Relaxed structures: Mo2In2C

Biaxial strain was applied to Mo2In2C in the (0001) plane. Positive strain is tensile. The atoms and the rest of the lattice relaxed, so that the only stress is the imposed one.

Mo2In2C (P63/mmc), -1% biaxial strain in the (0001) plane, relaxed in r2SCAN (VASP):
{"group": "P6_3/mmc", "cell": {"a": 3.124, "c": 19.43}, "sites": [["C", "2a", 0, 0, 0], ["In", "4f", "1/3", "2/3", 0.6773], ["Mo", "4f", "1/3", "2/3", 0.058]]}

Mo2In2C (P63/mmc), -1% biaxial strain in the (0001) plane, relaxed in PBEsol (VASP):
{"group": "P6_3/mmc", "cell": {"a": 3.095, "c": 19.349}, "sites": [["C", "2a", 0, 0, 0], ["In", "4f", "1/3", "2/3", 0.6775], ["Mo", "4f", "1/3", "2/3", 0.0581]]}

Mo2In2C (P63/mmc), -1% biaxial strain in the (0001) plane, relaxed in BEEF-vdW (VASP):
{"group": "P6_3/mmc", "cell": {"a": 3.143, "c": 19.65}, "sites": [["C", "2a", 0, 0, 0], ["In", "4f", "1/3", "2/3", 0.6768], ["Mo", "4f", "1/3", "2/3", 0.0573]]}

Mo2In2C (P63/mmc), +1% biaxial strain in the (0001) plane, relaxed in r2SCAN (VASP):
{"group": "P6_3/mmc", "cell": {"a": 3.187, "c": 19.206}, "sites": [["C", "2a", 0, 0, 0], ["In", "4f", "1/3", "2/3", 0.6766], ["Mo", "4f", "1/3", "2/3", 0.0573]]}

Mo2In2C (P63/mmc), +1% biaxial strain in the (0001) plane, relaxed in PBEsol (VASP):
{"group": "P6_3/mmc", "cell": {"a": 3.158, "c": 19.126}, "sites": [["C", "2a", 0, 0, 0], ["In", "4f", "1/3", "2/3", 0.6768], ["Mo", "4f", "1/3", "2/3", 0.0573]]}

Mo2In2C (P63/mmc), +1% biaxial strain in the (0001) plane, relaxed in BEEF-vdW (VASP):
{"group": "P6_3/mmc", "cell": {"a": 3.206, "c": 19.437}, "sites": [["C", "2a", 0, 0, 0], ["In", "4f", "1/3", "2/3", 0.6762], ["Mo", "4f", "1/3", "2/3", 0.0565]]}

Mo2In2C (P63/mmc), +2% biaxial strain in the (0001) plane, relaxed in r2SCAN (VASP):
{"group": "P6_3/mmc", "cell": {"a": 3.219, "c": 19.099}, "sites": [["C", "2a", 0, 0, 0], ["In", "4f", "1/3", "2/3", 0.6763], ["Mo", "4f", "1/3", "2/3", 0.0569]]}

Mo2In2C (P63/mmc), +2% biaxial strain in the (0001) plane, relaxed in PBEsol (VASP):
{"group": "P6_3/mmc", "cell": {"a": 3.189, "c": 19.019}, "sites": [["C", "2a", 0, 0, 0], ["In", "4f", "1/3", "2/3", 0.6764], ["Mo", "4f", "1/3", "2/3", 0.0569]]}

Mo2In2C (P63/mmc), +2% biaxial strain in the (0001) plane, relaxed in BEEF-vdW (VASP):
{"group": "P6_3/mmc", "cell": {"a": 3.238, "c": 19.333}, "sites": [["C", "2a", 0, 0, 0], ["In", "4f", "1/3", "2/3", 0.6758], ["Mo", "4f", "1/3", "2/3", 0.056]]}

Mo2In2C (P63/mmc), +2% biaxial strain in the (0001) plane, other dimensions held, relaxed in r2SCAN (VASP):
{"group": "P6_3/mmc", "cell": {"a": 3.219, "c": 19.316}, "sites": [["C", "2a", 0, 0, 0], ["In", "4f", "1/3", "2/3", 0.6761], ["Mo", "4f", "1/3", "2/3", 0.0566]]}

Mo2In2C (P63/mmc), +2% biaxial strain in the (0001) plane, other dimensions held, relaxed in PBEsol (VASP):
{"group": "P6_3/mmc", "cell": {"a": 3.189, "c": 19.236}, "sites": [["C", "2a", 0, 0, 0], ["In", "4f", "1/3", "2/3", 0.6762], ["Mo", "4f", "1/3", "2/3", 0.0566]]}

Mo2In2C (P63/mmc), +2% biaxial strain in the (0001) plane, other dimensions held, relaxed in BEEF-vdW (VASP):
{"group": "P6_3/mmc", "cell": {"a": 3.238, "c": 19.542}, "sites": [["C", "2a", 0, 0, 0], ["In", "4f", "1/3", "2/3", 0.6756], ["Mo", "4f", "1/3", "2/3", 0.0557]]}
